Relaxed structures from a DFT study of these cases:
- bis(ethylbenzene)molybdenum adsorbed on a full inhibitor layer of ethanol (bound by EtOH → C2H5O* + ½ H2; 5.9 per nm²) on bare Mo(110)
- the reaction Mo(PhEt)2 → C16H19Mo* + H* (by C-H scission; Mo(PhEt)2 = bis(ethylbenzene)molybdenum) at a full inhibitor layer of ethanol (bound by EtOH → C2H5O* + ½ H2; 5.9 per nm²) on bare Mo(110)
- the reaction Mo(PhEt)2 → Mo(PhEt)* + PhEt* (Mo(PhEt)2 = bis(ethylbenzene)molybdenum) at a full inhibitor layer of ethanol (bound by EtOH → C2H5O* + ½ H2; 5.9 per nm²) on bare Mo(110)
- the reaction [C2H5O]* + Mo(PhEt)2 → [C2H5O]Mo(PhEt)* + PhEt (Mo(PhEt)2 = bis(ethylbenzene)molybdenum) at a full inhibitor layer of ethanol (bound by EtOH → C2H5O* + ½ H2; 5.9 per nm²) on bare Mo(110)
- bis(ethylbenzene)molybdenum adsorbed on a full inhibitor layer of ethanol (bound by EtOH → C2H5O* + ½ H2; 5.9 per nm²), less one molecule per cell, on bare Mo(110)
- the reaction Mo(PhEt)2 → C16H19Mo* + H* (by C-H scission; Mo(PhEt)2 = bis(ethylbenzene)molybdenum) at a full inhibitor layer of ethanol (bound by EtOH → C2H5O* + ½ H2; 5.9 per nm²), less one molecule per cell, on bare Mo(110)
- the reaction [C2H5O]* + Mo(PhEt)2 → [C2H5O]Mo(PhEt)* + PhEt (Mo(PhEt)2 = bis(ethylbenzene)molybdenum) at a full inhibitor layer of ethanol (bound by EtOH → C2H5O* + ½ H2; 5.9 per nm²), less one molecule per cell, on bare Mo(110)

They can include metastable forms and reference structures, such as a clean host or a free molecule. Learned potentials proposed many of the starting structures, and made any amorphous part.

A slab (C32H60Mo89O8), relaxed in r2SCAN+rVV10 with the first 44 atoms held:
189
Lattice="12.9631 0 0 -6.1003 11.8623 0 0 0 30" pbc="T T F"
Mo 6.482 0 6
Mo 9.15 0.539 6
Mo 11.819 1.078 6
Mo 1.525 1.618 6
Mo 4.194 2.157 6
Mo 6.863 2.696 6
Mo 9.532 3.235 6
Mo -0.762 3.774 6
Mo 1.906 4.314 6
Mo 4.575 4.853 6
Mo 7.244 5.392 6
Mo -3.05 5.931 6
Mo -0.381 6.47 6
Mo 2.288 7.01 6
Mo 4.957 7.549 6
Mo 7.625 8.088 6
Mo -2.669 8.627 6
Mo 0 9.166 6
Mo 2.669 9.706 6
Mo 5.338 10.245 6
Mo -4.957 10.784 6
Mo -2.288 11.323 6
Mo 0 0 8.223
Mo 2.669 0.539 8.223
Mo 5.338 1.078 8.223
Mo 8.007 1.618 8.223
Mo 10.676 2.157 8.223
Mo 0.381 2.696 8.223
Mo 3.05 3.235 8.223
Mo 5.719 3.774 8.223
Mo 8.388 4.314 8.223
Mo -1.906 4.853 8.223
Mo 0.763 5.392 8.223
Mo 3.431 5.931 8.223
Mo 6.1 6.47 8.223
Mo 8.769 7.01 8.223
Mo -1.525 7.549 8.223
Mo 1.144 8.088 8.223
Mo 3.813 8.627 8.223
Mo 6.482 9.166 8.223
Mo -3.813 9.706 8.223
Mo -1.144 10.245 8.223
Mo 1.525 10.784 8.223
Mo 4.194 11.323 8.223
Mo 1.537 1.597 10.445
Mo 4.193 2.169 10.45
Mo 6.863 2.697 10.442
Mo 9.534 3.232 10.404
Mo 1.898 4.31 10.443
Mo -2.688 8.625 10.424
Mo 2.684 9.712 10.417
Mo -4.962 10.769 10.433
Mo 9.167 0.537 10.459
Mo 11.827 1.068 10.474
Mo -0.761 3.777 10.464
Mo 4.57 4.877 10.451
Mo 7.268 5.403 10.455
Mo 9.905 5.932 10.456
Mo -0.388 6.467 10.485
Mo 2.277 7.007 10.485
Mo 4.944 7.553 10.464
Mo 7.612 8.072 10.497
Mo 0.009 9.169 10.473
Mo 5.329 10.248 10.463
Mo -2.264 11.341 10.476
Mo 0.398 11.861 10.462
Mo 5.745 3.722 12.539
Mo 2.543 0.496 12.602
Mo 8.012 1.737 12.559
Mo 10.615 2.118 12.649
Mo 0.371 2.809 12.592
Mo 3.115 3.244 12.623
Mo 8.385 4.345 12.646
Mo -1.944 4.706 12.593
Mo 3.395 5.818 12.62
Mo -1.552 7.527 12.621
Mo 1.198 8.15 12.56
Mo 3.891 8.614 12.649
Mo 6.538 9.175 12.603
Mo -3.757 9.771 12.595
Mo -1.221 10.193 12.59
Mo 1.536 10.841 12.632
Mo 4.102 11.206 12.623
Mo 0.001 0.093 12.652
Mo 5.385 1.143 12.741
Mo 6.068 6.409 12.7
Mo 8.852 7.073 12.704
Mo 0.803 5.444 12.764
O 11.27 0.548 14.04
O 3.619 1.57 14.069
O -0.385 4.272 14.113
O 7.74 5.874 14.092
O 4.436 6.904 14.121
O 0.03 7.161 14.071
O 8.1 8.807 14.138
O -0.107 11.329 14.055
C -0.16 7.617 15.418
H -0.354 8.693 15.363
H -4.915 10.396 15.426
C 11.079 0.679 15.458
C 3.391 1.509 15.477
C -0.594 4.184 15.522
H 9.277 4.214 15.539
C 7.765 5.723 15.516
C 4.343 6.528 15.501
C -4.763 9.309 15.478
H -2.626 9.419 15.51
H 1.64 9.981 15.55
C 0.009 11.387 15.489
H 10.133 1.214 15.604
H 2.31 1.486 15.63
H 2.125 11.68 15.575
H -1.496 3.578 15.674
H 3.613 3.624 15.731
H 5.046 5.707 15.671
H 9.904 5.854 15.669
H 3.338 6.131 15.675
H 4.185 10.568 15.669
H 5.922 0.559 15.789
H 11.895 1.299 15.844
H 6.967 5.018 15.781
H -1.068 7.145 15.811
H 1.923 7.781 15.84
H 3.791 0.562 15.854
H 0.733 2.547 15.865
H -0.804 5.186 15.902
H -0.775 10.754 15.921
C 1.384 10.967 15.945
H 5.099 2.723 16.001
H 1.498 4.128 16.007
C 9.094 5.195 15.99
H 7.533 6.698 15.961
H 7.383 8.877 16.065
C -3.432 8.995 16.115
H 5.903 10.688 16.053
C 4.943 11.197 16.139
C 4.016 2.702 16.159
C 0.587 3.568 16.222
H -3.272 7.918 16.186
H 5.611 8.124 16.168
C 1.035 7.337 16.29
H 3.892 8.493 16.254
H 1.204 6.265 16.405
C 4.631 7.704 16.398
H 7.627 2.699 16.528
H 1.438 10.948 17.037
H 9.095 5.091 17.078
H -3.395 9.422 17.122
H 3.807 2.687 17.232
H 4.694 11.324 17.197
H 0.423 3.546 17.304
H 0.886 7.779 17.279
H 4.614 7.398 17.446
C 7.844 2.244 17.49
H 9.946 2.786 17.471
H 5.801 1.593 17.842
C 9.157 2.278 18.015
C 6.814 1.606 18.226
H 4.784 4.888 18.152
H 7.01 5.857 18.291
H -0.532 10.675 18.605
C 4.686 4.773 19.236
C 7.158 5.344 19.237
C 9.437 1.673 19.264
H 2.905 6.021 19.319
H 4.155 3.832 19.405
H 9.276 5.823 19.359
C 7.081 0.98 19.472
Mo 7.749 3.166 19.584
H 10.441 1.71 19.673
H 4.405 6.879 19.698
C -0.262 10.669 19.664
C 6.057 4.688 19.845
C 8.443 5.321 19.838
C 3.874 5.932 19.816
H 0.673 10.115 19.764
C 8.404 1.018 19.982
H 5.046 0.775 20.068
C 5.991 0.236 20.191
H -1.039 10.129 20.207
H 8.617 0.564 20.944
H 3.698 5.787 20.884
C 6.265 4.012 21.077
C 8.634 4.65 21.071
H 6.209 0.218 21.262
H 5.433 3.501 21.55
H 9.614 4.629 21.531
C 7.544 3.995 21.691
H 7.689 3.464 22.624

A slab (C16H40Mo88O8), relaxed in r2SCAN+rVV10 with the first 44 atoms held:
152
Lattice="12.9631 0 0 -6.1003 11.8623 0 0 0 25" pbc="T T F"
Mo 6.482 0 6
Mo 9.15 0.539 6
Mo 11.819 1.078 6
Mo 1.525 1.618 6
Mo 4.194 2.157 6
Mo 6.863 2.696 6
Mo 9.532 3.235 6
Mo -0.762 3.774 6
Mo 1.906 4.314 6
Mo 4.575 4.853 6
Mo 7.244 5.392 6
Mo -3.05 5.931 6
Mo -0.381 6.47 6
Mo 2.288 7.01 6
Mo 4.957 7.549 6
Mo 7.625 8.088 6
Mo -2.669 8.627 6
Mo 0 9.166 6
Mo 2.669 9.706 6
Mo 5.338 10.245 6
Mo -4.957 10.784 6
Mo -2.288 11.323 6
Mo 0 0 8.223
Mo 2.669 0.539 8.223
Mo 5.338 1.078 8.223
Mo 8.007 1.618 8.223
Mo 10.676 2.157 8.223
Mo 0.381 2.696 8.223
Mo 3.05 3.235 8.223
Mo 5.719 3.774 8.223
Mo 8.388 4.314 8.223
Mo -1.906 4.853 8.223
Mo 0.763 5.392 8.223
Mo 3.431 5.931 8.223
Mo 6.1 6.47 8.223
Mo 8.769 7.01 8.223
Mo -1.525 7.549 8.223
Mo 1.144 8.088 8.223
Mo 3.813 8.627 8.223
Mo 6.482 9.166 8.223
Mo -3.813 9.706 8.223
Mo -1.144 10.245 8.223
Mo 1.525 10.784 8.223
Mo 4.194 11.323 8.223
Mo 4.199 2.173 10.449
Mo 6.868 2.702 10.45
Mo 9.537 3.234 10.409
Mo 1.901 4.314 10.433
Mo 4.932 7.551 10.428
Mo -2.671 8.628 10.421
Mo 2.676 9.715 10.404
Mo -4.952 10.785 10.45
Mo 9.166 0.536 10.457
Mo 11.824 1.077 10.482
Mo 1.532 1.602 10.457
Mo -0.758 3.775 10.468
Mo 4.574 4.884 10.456
Mo 7.258 5.407 10.463
Mo 9.902 5.938 10.477
Mo -0.388 6.465 10.482
Mo 2.277 7.011 10.469
Mo 7.623 8.08 10.476
Mo 0.006 9.173 10.477
Mo 5.343 10.255 10.48
Mo -2.27 11.333 10.492
Mo 0.393 11.86 10.465
Mo 5.762 3.727 12.523
Mo 1.173 8.145 12.546
Mo 2.616 0.566 12.59
Mo 8.03 1.735 12.552
Mo 0.385 2.766 12.606
Mo 3.123 3.267 12.612
Mo -1.939 4.686 12.598
Mo 3.418 5.846 12.607
Mo 8.864 7.053 12.608
Mo -1.56 7.537 12.648
Mo 3.849 8.614 12.627
Mo 6.467 9.136 12.554
Mo -3.798 9.778 12.632
Mo -1.252 10.207 12.61
Mo 1.514 10.845 12.643
Mo 4.075 11.215 12.601
Mo 5.403 1.144 12.739
Mo 10.651 2.086 12.663
Mo 8.44 4.306 12.691
Mo 0.81 5.455 12.721
Mo 6.1 6.552 12.703
Mo 0.077 0.082 12.76
O 7.707 5.868 14.049
O 11.24 0.483 14.07
O 3.653 1.658 14.087
O -0.361 4.294 14.083
O 4.378 6.976 14.134
O 0.103 7.101 14.081
O 7.526 10.155 14.098
O -0.117 11.352 14.072
H 1.286 8.203 15.344
C 0.443 7.506 15.419
H 7.447 8.616 15.439
C 10.979 0.274 15.467
C 3.365 1.69 15.485
C -0.585 4.392 15.489
C 7.574 5.801 15.476
C 4.055 6.77 15.513
H -1.14 8.938 15.478
C 7.524 9.71 15.457
C -0.076 11.573 15.493
H 2.275 1.722 15.583
H 3.025 6.399 15.562
H 4.745 11.058 15.614
H 2.058 11.615 15.596
H 5.914 0.787 15.655
H 10.031 0.767 15.7
H -1.402 3.702 15.732
H 3.656 3.806 15.662
H 7.135 4.825 15.714
H -0.95 5.402 15.695
H -3.305 9.739 15.654
H 6.865 6.581 15.777
H 3.598 8.841 15.827
H 0.102 0.487 15.948
H 3.711 0.756 15.933
H 1.498 4.687 15.923
H 9.603 5.217 15.852
H 4.707 5.981 15.904
H 9.326 6.963 15.883
H -0.932 11.061 15.942
H 5.096 2.857 16.032
H 0.798 6.629 15.965
H 1.365 10.037 15.978
H 6.632 10.104 15.951
C 4.008 2.889 16.142
H 0.946 3.035 16.149
C -0.734 8.144 16.11
C 1.227 11.111 16.095
C 8.902 5.995 16.161
C -4.182 10.128 16.181
H -4.099 11.215 16.226
C 12.095 0.813 16.33
H -0.878 1.899 16.342
C 0.663 4.079 16.276
H -1.532 7.419 16.281
C 4.195 8.053 16.297
H 5.234 8.387 16.318
H -0.43 8.566 17.072
H 3.756 2.92 17.205
H 8.774 5.956 17.246
H -4.188 9.734 17.201
H 1.25 11.356 17.161
H 0.502 4.272 17.34
H 3.852 7.911 17.326
H 11.983 0.455 17.357

A slab (C32H60Mo89O8), relaxed in r2SCAN+rVV10 with the first 44 atoms held:
189
Lattice="12.9631 0 0 -6.1003 11.8623 0 0 0 30" pbc="T T F"
Mo 6.482 0 6
Mo 9.15 0.539 6
Mo 11.819 1.078 6
Mo 1.525 1.618 6
Mo 4.194 2.157 6
Mo 6.863 2.696 6
Mo 9.532 3.235 6
Mo -0.762 3.774 6
Mo 1.906 4.314 6
Mo 4.575 4.853 6
Mo 7.244 5.392 6
Mo -3.05 5.931 6
Mo -0.381 6.47 6
Mo 2.288 7.01 6
Mo 4.957 7.549 6
Mo 7.625 8.088 6
Mo -2.669 8.627 6
Mo 0 9.166 6
Mo 2.669 9.706 6
Mo 5.338 10.245 6
Mo -4.957 10.784 6
Mo -2.288 11.323 6
Mo 0 0 8.223
Mo 2.669 0.539 8.223
Mo 5.338 1.078 8.223
Mo 8.007 1.618 8.223
Mo 10.676 2.157 8.223
Mo 0.381 2.696 8.223
Mo 3.05 3.235 8.223
Mo 5.719 3.774 8.223
Mo 8.388 4.314 8.223
Mo -1.906 4.853 8.223
Mo 0.763 5.392 8.223
Mo 3.431 5.931 8.223
Mo 6.1 6.47 8.223
Mo 8.769 7.01 8.223
Mo -1.525 7.549 8.223
Mo 1.144 8.088 8.223
Mo 3.813 8.627 8.223
Mo 6.482 9.166 8.223
Mo -3.813 9.706 8.223
Mo -1.144 10.245 8.223
Mo 1.525 10.784 8.223
Mo 4.194 11.323 8.223
Mo 9.148 0.515 10.438
Mo 1.534 1.597 10.441
Mo 4.189 2.169 10.448
Mo 9.525 3.22 10.45
Mo -0.749 3.786 10.448
Mo 1.91 4.311 10.444
Mo 4.946 7.558 10.447
Mo -2.664 8.641 10.419
Mo 2.677 9.727 10.422
Mo -4.967 10.769 10.447
Mo 11.823 1.062 10.456
Mo 6.87 2.704 10.463
Mo 4.58 4.865 10.466
Mo 7.266 5.399 10.464
Mo 9.9 5.929 10.476
Mo -0.38 6.463 10.478
Mo 2.286 7.004 10.471
Mo 7.622 8.092 10.48
Mo 0.011 9.166 10.47
Mo 5.333 10.253 10.466
Mo -2.273 11.321 10.49
Mo 0.396 11.859 10.474
Mo 10.631 2.173 12.509
Mo 5.744 3.732 12.541
Mo 2.544 0.483 12.59
Mo 8.003 1.746 12.629
Mo 0.333 2.75 12.599
Mo 3.11 3.24 12.618
Mo -1.952 4.733 12.623
Mo 3.423 5.839 12.626
Mo 8.88 7.042 12.552
Mo -1.525 7.524 12.635
Mo 1.194 8.13 12.555
Mo 3.859 8.621 12.613
Mo 6.556 9.176 12.594
Mo -1.23 10.18 12.618
Mo 1.506 10.824 12.636
Mo -0.039 0.147 12.663
Mo 5.323 1.109 12.713
Mo 0.821 5.432 12.709
Mo 6.098 6.476 12.652
Mo -3.788 9.772 12.677
Mo 4.166 11.21 12.688
Mo 8.428 4.313 12.849
H 8.699 0.159 13.653
O 3.575 1.588 14.064
O -0.361 4.284 14.07
O 7.723 6.088 14.067
O 4.424 7.021 14.096
O 0.138 7.062 14.085
O -0.153 11.343 14.068
O 7.844 9.339 14.323
O 5.404 11.69 14.329
H 7.467 2.013 14.623
C 7.702 3.123 14.678
H 11.126 1.811 14.801
H 6.69 3.534 14.898
H -5.131 11.265 15.043
C 11.076 0.795 15.263
C 0.523 7.4 15.43
H 1.383 8.074 15.365
C -5.208 10.234 15.425
H 10.023 0.604 15.501
H 2.175 1.448 15.539
C 3.266 1.458 15.455
C -0.508 4.301 15.492
C 7.709 6.445 15.455
C 4.206 6.889 15.506
H -3.459 7.604 15.451
C -0.104 11.435 15.506
H 7.096 7.344 15.559
H -1.086 8.798 15.563
H 1.382 9.896 15.625
H -1.307 3.599 15.748
H 9.771 5.883 15.689
H 3.201 6.477 15.653
H 3.623 0.484 15.798
H 5.899 0.628 15.78
H 9.49 2.729 15.839
H 3.573 3.549 15.82
H 1.592 4.589 15.842
H -0.851 5.299 15.778
H 3.65 8.951 15.761
H 2.024 11.52 15.814
H 1.064 2.917 15.873
H 4.923 6.155 15.891
H 0.875 6.491 15.924
C 9.108 6.714 15.942
H 6.762 10.133 15.872
H -0.968 10.897 15.905
C 8.549 3.263 15.972
H 7.234 5.627 16.002
H -3.144 9.999 15.974
H 8.815 4.304 16.129
H 5.355 8.626 16.058
C 1.182 10.874 16.057
H 4.971 2.538 16.193
C 3.883 2.587 16.238
C 0.786 3.927 16.165
C -0.62 8.029 16.185
C 4.348 8.227 16.193
H -0.011 0.999 16.316
H -1.385 7.293 16.432
C 11.9 0.811 16.534
C -4.125 10.016 16.46
H 9.113 6.865 17.025
H -4.257 9.086 17.011
H -0.264 8.482 17.113
H 1.112 10.784 17.143
H 5.717 11.721 17.061
H 11.536 1.601 17.199
C 7.862 2.753 17.219
H -4.141 10.842 17.178
H 3.583 2.536 17.287
H 0.697 3.969 17.252
H 6.41 4.37 17.31
H 4.147 8.131 17.263
H 9.155 1.036 17.487
H -2.319 5.224 17.717
C 6.751 3.45 17.771
C 8.285 1.562 17.864
H -1.339 3.855 18.207
H -0.015 5.982 18.348
C -1.812 4.771 18.572
C 6.039 2.933 18.883
C 7.593 1.044 18.989
C -0.751 5.73 19.115
H 5.186 3.473 19.276
H 8.898 6.152 19.295
H 7.931 0.129 19.461
C 6.453 1.723 19.487
Mo 8.208 3.166 19.488
H -1.211 6.66 19.456
C 10.137 4.402 19.613
C 9.039 5.255 19.891
H -0.224 5.288 19.963
H 11.133 2.559 20.182
H 5.925 1.338 20.351
C 10.299 3.222 20.391
C 8.106 4.933 20.907
H 7.257 5.581 21.091
C 9.386 2.907 21.424
C 8.283 3.755 21.678
H 9.511 1.995 21.997
H 7.566 3.498 22.449

A slab (C32H60Mo89O8), relaxed in r2SCAN+rVV10 with the first 44 atoms held:
189
Lattice="12.9631 0 0 -6.1003 11.8623 0 0 0 30" pbc="T T F"
Mo 6.482 0 6
Mo 9.15 0.539 6
Mo 11.819 1.078 6
Mo 1.525 1.618 6
Mo 4.194 2.157 6
Mo 6.863 2.696 6
Mo 9.532 3.235 6
Mo -0.762 3.774 6
Mo 1.906 4.314 6
Mo 4.575 4.853 6
Mo 7.244 5.392 6
Mo -3.05 5.931 6
Mo -0.381 6.47 6
Mo 2.288 7.01 6
Mo 4.957 7.549 6
Mo 7.625 8.088 6
Mo -2.669 8.627 6
Mo 0 9.166 6
Mo 2.669 9.706 6
Mo 5.338 10.245 6
Mo -4.957 10.784 6
Mo -2.288 11.323 6
Mo 0 0 8.223
Mo 2.669 0.539 8.223
Mo 5.338 1.078 8.223
Mo 8.007 1.618 8.223
Mo 10.676 2.157 8.223
Mo 0.381 2.696 8.223
Mo 3.05 3.235 8.223
Mo 5.719 3.774 8.223
Mo 8.388 4.314 8.223
Mo -1.906 4.853 8.223
Mo 0.763 5.392 8.223
Mo 3.431 5.931 8.223
Mo 6.1 6.47 8.223
Mo 8.769 7.01 8.223
Mo -1.525 7.549 8.223
Mo 1.144 8.088 8.223
Mo 3.813 8.627 8.223
Mo 6.482 9.166 8.223
Mo -3.813 9.706 8.223
Mo -1.144 10.245 8.223
Mo 1.525 10.784 8.223
Mo 4.194 11.323 8.223
Mo 9.163 0.526 10.449
Mo 1.54 1.603 10.44
Mo 4.194 2.172 10.444
Mo 9.524 3.227 10.443
Mo 1.908 4.314 10.434
Mo -2.67 8.64 10.415
Mo 2.672 9.718 10.416
Mo -4.961 10.768 10.439
Mo 11.829 1.075 10.458
Mo 6.873 2.704 10.455
Mo -0.758 3.779 10.457
Mo 4.58 4.868 10.462
Mo 7.265 5.403 10.464
Mo 9.901 5.927 10.483
Mo -0.383 6.466 10.48
Mo 2.286 7.008 10.476
Mo 4.947 7.562 10.454
Mo 7.624 8.091 10.481
Mo 0.007 9.165 10.469
Mo 5.329 10.25 10.454
Mo -2.276 11.325 10.491
Mo 0.394 11.856 10.467
Mo 5.747 3.736 12.529
Mo -0.029 0.121 12.623
Mo 2.535 0.501 12.6
Mo 8.002 1.747 12.611
Mo 10.712 2.127 12.615
Mo 0.39 2.81 12.593
Mo 3.109 3.251 12.615
Mo -1.938 4.671 12.625
Mo 3.421 5.843 12.622
Mo 6.089 6.48 12.65
Mo 8.876 7.048 12.554
Mo -1.527 7.533 12.632
Mo 1.188 8.14 12.556
Mo 3.869 8.642 12.628
Mo 6.54 9.2 12.615
Mo -1.244 10.182 12.613
Mo 1.486 10.826 12.637
Mo 4.115 11.226 12.622
Mo 5.312 1.117 12.71
Mo 0.824 5.447 12.733
Mo -3.803 9.775 12.672
Mo 8.44 4.294 12.826
H 8.64 0.17 13.662
O 11.275 0.487 14.094
O 3.571 1.624 14.078
O -0.351 4.299 14.11
O 7.727 6.069 14.054
O 4.411 7.007 14.112
O 0.121 7.08 14.085
O -0.178 11.347 14.062
O 7.846 9.28 14.329
H 7.406 1.993 14.583
C 7.695 3.089 14.634
H 6.716 3.545 14.901
H -5.406 11.164 15.08
C 11.01 0.1 15.447
C 7.689 6.395 15.448
C 0.508 7.427 15.428
H 1.357 8.117 15.352
C 7.737 10.14 15.45
C 3.248 1.629 15.474
H 2.157 1.692 15.54
C -0.598 4.391 15.513
C 4.156 6.796 15.505
H -3.5 7.584 15.464
H 5.098 10.887 15.522
C -0.184 11.479 15.497
H 9.942 0.256 15.624
H 9.519 2.579 15.648
H 3.157 6.356 15.602
H 7.043 7.27 15.566
H -1.111 8.817 15.588
H 5.81 0.68 15.736
H -1.446 3.736 15.736
H 3.647 3.728 15.695
H -0.923 5.414 15.718
H -3.11 10.328 15.674
H 9.756 5.878 15.765
H 3.564 8.835 15.837
H 1.275 9.928 15.768
H 1.93 11.558 15.828
H 3.553 0.673 15.903
C 8.632 3.184 15.858
H 1.502 4.528 15.942
H 4.877 6.058 15.874
H 0.881 6.526 15.92
H -1.063 10.953 15.878
H 8.99 4.206 15.968
H 7.236 5.549 15.968
C 9.069 6.701 15.968
H 6.867 9.835 16.046
C 1.08 10.941 16.113
H -0.067 0.84 16.182
H 5 2.689 16.16
C 3.912 2.785 16.182
C -0.635 8.041 16.195
H 5.255 8.505 16.221
H 0.801 2.952 16.292
C 0.615 4.024 16.332
C 4.245 8.095 16.27
C -3.982 10.15 16.313
C 11.838 0.872 16.448
H -1.397 7.301 16.439
H 11.524 1.914 16.503
H -3.837 9.211 16.845
H 9.034 6.88 17.046
H -4.049 10.956 17.049
H -0.274 8.485 17.126
C 8.043 2.744 17.179
H 3.595 2.819 17.229
H 0.993 10.947 17.202
H 3.981 7.939 17.32
H 11.717 0.433 17.443
H 9.295 0.99 17.366
H 0.47 4.314 17.377
H 6.664 4.418 17.385
C 8.508 1.57 17.828
C 7.042 3.511 17.842
H -2.174 5.134 17.904
H -1.199 2.982 18.727
C 10.482 4.731 18.863
C 7.993 1.161 19.083
C 6.508 3.102 19.091
Mo 8.779 3.282 19.29
C 11.039 3.515 19.334
H 9.085 6.341 19.289
H 8.378 0.267 19.56
H 5.745 3.703 19.573
C 9.52 5.415 19.647
C 6.983 1.927 19.714
H 11.458 1.027 20.235
C 10.634 2.959 20.575
H 6.595 1.627 20.68
C 9.11 4.876 20.888
C 11.262 1.692 21.081
H 0.329 2.453 21.189
C 9.662 3.653 21.347
H 8.363 5.389 21.482
H 10.553 1.174 21.733
C -0.399 1.963 21.837
H 0.044 1.037 22.206
H 9.343 3.238 22.297
H -0.576 2.619 22.691

A slab (C16H40Mo88O8), relaxed in r2SCAN+rVV10 with the first 44 atoms held:
152
Lattice="12.9631 0 0 -6.1003 11.8623 0 0 0 25" pbc="T T F"
Mo 6.482 0 6
Mo 9.15 0.539 6
Mo 11.819 1.078 6
Mo 1.525 1.618 6
Mo 4.194 2.157 6
Mo 6.863 2.696 6
Mo 9.532 3.235 6
Mo -0.762 3.774 6
Mo 1.906 4.314 6
Mo 4.575 4.853 6
Mo 7.244 5.392 6
Mo -3.05 5.931 6
Mo -0.381 6.47 6
Mo 2.288 7.01 6
Mo 4.957 7.549 6
Mo 7.625 8.088 6
Mo -2.669 8.627 6
Mo 0 9.166 6
Mo 2.669 9.706 6
Mo 5.338 10.245 6
Mo -4.957 10.784 6
Mo -2.288 11.323 6
Mo 0 0 8.223
Mo 2.669 0.539 8.223
Mo 5.338 1.078 8.223
Mo 8.007 1.618 8.223
Mo 10.676 2.157 8.223
Mo 0.381 2.696 8.223
Mo 3.05 3.235 8.223
Mo 5.719 3.774 8.223
Mo 8.388 4.314 8.223
Mo -1.906 4.853 8.223
Mo 0.763 5.392 8.223
Mo 3.431 5.931 8.223
Mo 6.1 6.47 8.223
Mo 8.769 7.01 8.223
Mo -1.525 7.549 8.223
Mo 1.144 8.088 8.223
Mo 3.813 8.627 8.223
Mo 6.482 9.166 8.223
Mo -3.813 9.706 8.223
Mo -1.144 10.245 8.223
Mo 1.525 10.784 8.223
Mo 4.194 11.323 8.223
Mo 1.539 1.598 10.442
Mo 6.863 2.698 10.444
Mo 9.53 3.23 10.418
Mo 1.903 4.308 10.435
Mo 4.569 4.875 10.449
Mo -2.676 8.635 10.427
Mo 2.677 9.719 10.407
Mo -4.962 10.766 10.438
Mo 9.165 0.541 10.462
Mo 11.826 1.071 10.475
Mo 4.194 2.169 10.452
Mo -0.763 3.773 10.467
Mo 7.26 5.401 10.454
Mo 9.907 5.939 10.479
Mo -0.385 6.467 10.483
Mo 2.28 7.011 10.473
Mo 4.944 7.557 10.453
Mo 7.618 8.08 10.488
Mo 0.007 9.171 10.477
Mo 5.325 10.25 10.454
Mo -2.273 11.33 10.491
Mo 0.391 11.86 10.466
Mo 5.747 3.723 12.538
Mo 1.196 8.144 12.542
Mo -0.015 0.109 12.634
Mo 2.54 0.49 12.604
Mo 8.016 1.739 12.565
Mo 0.372 2.797 12.593
Mo 3.114 3.245 12.616
Mo -1.932 4.685 12.599
Mo 3.416 5.831 12.608
Mo 8.888 7.044 12.617
Mo -1.534 7.532 12.647
Mo 3.882 8.622 12.627
Mo 6.539 9.175 12.599
Mo -1.237 10.188 12.611
Mo 1.522 10.85 12.633
Mo 4.098 11.215 12.607
Mo 5.375 1.141 12.737
Mo 10.611 2.105 12.696
Mo 8.393 4.32 12.671
Mo 0.812 5.442 12.729
Mo 6.08 6.432 12.679
Mo -3.78 9.763 12.65
O 7.735 5.93 14.049
O 11.286 0.464 14.079
O 3.593 1.597 14.073
O -0.367 4.293 14.095
O 4.402 6.988 14.108
O 0.131 7.085 14.073
O -0.124 11.344 14.064
O 7.917 9.042 14.246
H 1.348 8.164 15.329
H -5.262 10.796 15.289
C 0.503 7.468 15.41
C 11.099 0.1 15.456
C 3.295 1.598 15.472
C -0.599 4.383 15.5
C 7.648 5.924 15.479
C 4.111 6.788 15.497
H -1.073 8.897 15.504
C 7.859 9.726 15.491
H 5.152 10.879 15.521
C -0.095 11.542 15.489
H 2.206 1.652 15.561
H 3.096 6.38 15.567
H 2.025 11.708 15.608
H 10.059 0.316 15.713
H 5.844 0.746 15.672
H -1.438 3.717 15.729
H 3.623 3.704 15.709
H 6.835 5.237 15.745
H -0.932 5.401 15.714
H -2.993 9.942 15.724
H 9.173 4.45 15.812
H 9.762 6.115 15.757
H 7.376 6.938 15.793
H 3.584 8.848 15.799
H 3.611 0.64 15.896
H 4.798 6.031 15.885
H 0.867 6.581 15.933
H 1.431 10.072 15.906
H -0.927 10.984 15.929
H 0.104 0.758 16.022
H 1.487 4.614 15.971
H 5.044 2.724 16.062
H 0.883 2.972 16.147
C 8.946 5.478 16.105
C -0.655 8.105 16.129
H 6.992 9.354 16.052
C 1.228 11.129 16.079
C 3.957 2.768 16.164
H 5.246 8.455 16.248
C 0.63 4.02 16.295
H -1.452 7.384 16.318
C 4.22 8.086 16.261
C -3.836 9.535 16.288
C 12.038 0.84 16.377
H 11.775 1.894 16.438
H -3.643 8.475 16.47
H -0.333 8.528 17.083
H 3.698 2.775 17.226
H 8.879 5.536 17.195
H -3.909 10.052 17.249
H 1.236 11.322 17.155
H 3.912 7.945 17.3
H 11.98 0.412 17.381
H 0.457 4.19 17.361
